Relaxed surfaces of Ag3Pd4 (R-3m)

Miller indices refer to the conventional cell with roughly a = 2.8 Å, c = 48.3 Å. A slab's termination, or an adsorbate's site, needn't be the most stable one. Unless it was free, the lattice is the bulk crystal's, which may come from another functional.

A (0001) slab (3 Ag and 4 Pd atoms), relaxed in r2SCAN with the first 3 atoms held:
7
Lattice="2.8122 0 0 -1.4061 2.4355 0 0 0 28.2319" pbc="T T F"
Pd 1.406 0.812 11.768
Ag 0 0 14.08
Pd 0 1.624 16.4
Ag 0 0 7.208
Pd 0 1.624 9.509
Ag 1.406 0.812 18.726
Pd 0 0 21.022

A (0001) slab (3 Ag and 4 Pd atoms), relaxed in r2SCAN with the first 3 atoms held:
7
Lattice="2.8122 0 0 -1.4061 2.4355 0 0 0 28.2353" pbc="T T F"
Ag 1.406 0.812 11.836
Pd 0 0 14.148
Pd 0 1.624 16.403
Ag 0 0 7.206
Pd 0 1.624 9.515
Ag 1.406 0.812 18.725
Pd 0 0 21.023

A (10-17) slab (15 Ag and 20 Pd atoms), relaxed in r2SCAN:
35
Lattice="2.8122 0 0 -1.4061 17.1219 0 0 0 23.6069" pbc="T T F"
Ag 1.406 4.163 7.132
Ag 0 11.429 7.082
Ag 0 16.36 7.095
Pd 0 1.721 7.292
Pd 0 6.644 7.328
Pd 1.406 8.993 7.326
Pd 1.406 13.917 7.256
Ag 1.406 12.217 9.44
Ag 0 0.008 9.466
Pd 1.406 2.482 9.54
Ag 0 4.912 9.504
Pd 0 9.791 9.535
Pd 0 14.7 9.497
Pd 1.406 7.374 9.606
Ag 1.406 0.808 11.803
Pd 0 3.258 11.825
Ag 1.406 5.706 11.848
Pd 0 8.167 11.839
Pd 1.406 10.571 11.768
Ag 0 13.032 11.759
Pd 1.406 15.48 11.782
Pd 0 11.364 14.001
Ag 0 1.609 14.141
Pd 1.406 4.038 14.11
Pd 1.406 8.947 14.072
Ag 1.406 13.826 14.103
Pd 0 16.257 14.067
Ag 0 6.522 14.167
Pd 0 9.745 16.281
Pd 1.406 12.095 16.279
Pd 1.406 17.017 16.315
Pd 0 4.821 16.351
Ag 1.406 2.379 16.512
Ag 1.406 7.31 16.525
Ag 0 14.576 16.475

A (10-14) slab (30 Ag and 40 Pd atoms), relaxed in r2SCAN:
70
Lattice="2.8122 0 0 0 32.949 0 0 0 26.3385" pbc="T T F"
Ag 0 0.149 7.287
Pd 1.406 19.211 7.67
Pd 1.406 2.54 7.765
Ag 0 21.595 7.772
Ag 0 4.952 7.896
Pd 1.406 7.352 8.4
Pd 1.406 23.956 8.354
Pd 0 9.669 8.68
Ag 1.406 12.097 8.711
Pd 0 26.253 8.691
Ag 1.406 28.668 8.756
Pd 0 14.522 9.19
Ag 1.406 16.957 9.285
Pd 0 31.067 9.254
Ag 1.406 0.519 9.689
Pd 0 19.441 9.942
Pd 0 2.954 10.098
Ag 1.406 21.864 10.237
Ag 1.406 5.35 10.352
Pd 0 24.281 10.712
Pd 0 7.764 10.752
Pd 1.406 10.159 10.97
Pd 1.406 26.676 10.991
Ag 0 12.569 11.153
Ag 0 29.085 11.219
Pd 1.406 15.019 11.508
Pd 1.406 31.502 11.661
Ag 0 17.42 11.792
Ag 0 0.98 12.108
Pd 1.406 19.868 12.281
Pd 1.406 3.395 12.464
Ag 0 22.288 12.681
Ag 0 5.811 12.78
Pd 1.406 24.716 13.035
Pd 1.406 8.242 13.064
Pd 0 10.633 13.274
Pd 0 27.108 13.303
Ag 1.406 13.064 13.559
Ag 1.406 29.536 13.657
Pd 0 15.48 13.874
Pd 0 31.956 14.058
Ag 1.406 17.895 14.231
Ag 1.406 1.455 14.546
Pd 0 20.322 14.677
Pd 0 3.856 14.831
Ag 1.406 22.738 15.119
Ag 1.406 6.306 15.185
Pd 0 25.147 15.348
Pd 0 8.716 15.368
Pd 1.406 11.111 15.586
Pd 1.406 27.543 15.626
Ag 0 13.524 15.986
Ag 0 29.96 16.102
Pd 1.406 15.921 16.241
Pd 1.406 32.383 16.396
Ag 0 18.356 16.65
Ag 0 1.918 17.054
Pd 1.406 4.353 17.149
Pd 1.406 20.757 17.084
Ag 0 6.778 17.627
Ag 0 23.156 17.582
Pd 1.406 25.571 17.647
Pd 1.406 9.206 17.659
Pd 0 11.522 17.938
Pd 0 27.868 17.984
Ag 1.406 13.923 18.443
Pd 0 16.335 18.574
Ag 1.406 30.229 18.566
Pd 0 32.613 18.668
Ag 1.406 18.726 19.051

A (1 0 -1 10) slab (30 Ag and 40 Pd atoms), relaxed in r2SCAN:
70
Lattice="2.8122 0 0 0 36.1536 0 0 0 25.2803" pbc="T T F"
Ag 0 35.982 7.12
Pd 1.406 33.641 7.551
Ag 0 13.203 7.739
Pd 1.406 15.666 7.672
Ag 0 31.196 7.716
Pd 1.406 10.827 8.251
Pd 1.406 28.835 8.266
Pd 0 8.5 8.534
Ag 1.406 6.031 8.637
Pd 0 26.522 8.576
Ag 1.406 24.06 8.699
Pd 0 3.65 9.115
Ag 1.406 1.192 9.182
Ag 1.406 19.213 9.243
Pd 0 21.684 9.181
Pd 0 34.871 9.649
Pd 0 16.825 9.692
Ag 1.406 32.356 9.946
Ag 1.406 14.303 9.989
Pd 0 29.953 10.344
Pd 0 11.895 10.352
Pd 1.406 9.506 10.704
Pd 1.406 27.561 10.739
Ag 0 7.049 10.908
Ag 0 25.105 10.963
Pd 1.406 4.656 11.261
Pd 1.406 22.711 11.328
Ag 0 2.199 11.486
Ag 0 20.256 11.542
Pd 1.406 17.854 11.84
Pd 1.406 35.938 11.782
Ag 0 33.5 12.106
Ag 0 15.424 12.155
Pd 1.406 31.043 12.445
Pd 1.406 12.968 12.463
Pd 0 10.577 12.818
Pd 0 28.656 12.836
Ag 1.406 8.121 13.125
Ag 1.406 26.199 13.174
Pd 0 5.692 13.44
Pd 0 23.762 13.498
Ag 1.406 3.29 13.738
Ag 1.406 21.346 13.795
Pd 0 0.834 13.953
Pd 0 18.89 14.02
Ag 1.406 34.595 14.317
Ag 1.406 16.496 14.372
Pd 0 32.138 14.541
Pd 0 14.039 14.577
Pd 1.406 11.651 14.929
Pd 1.406 29.747 14.936
Ag 0 9.242 15.292
Ag 0 27.343 15.334
Pd 1.406 6.721 15.588
Pd 1.406 24.828 15.631
Ag 0 4.333 16.037
Pd 1.406 1.862 16.099
Ag 0 22.353 16.098
Pd 1.406 19.895 16.165
Ag 0 17.514 16.643
Ag 0 35.639 16.581
Pd 1.406 15.046 16.746
Pd 1.406 33.178 16.704
Pd 0 12.718 17.03
Pd 0 30.864 17.014
Ag 1.406 10.342 17.541
Pd 0 7.88 17.608
Ag 1.406 28.503 17.565
Pd 0 26.058 17.729
Ag 1.406 23.717 18.161
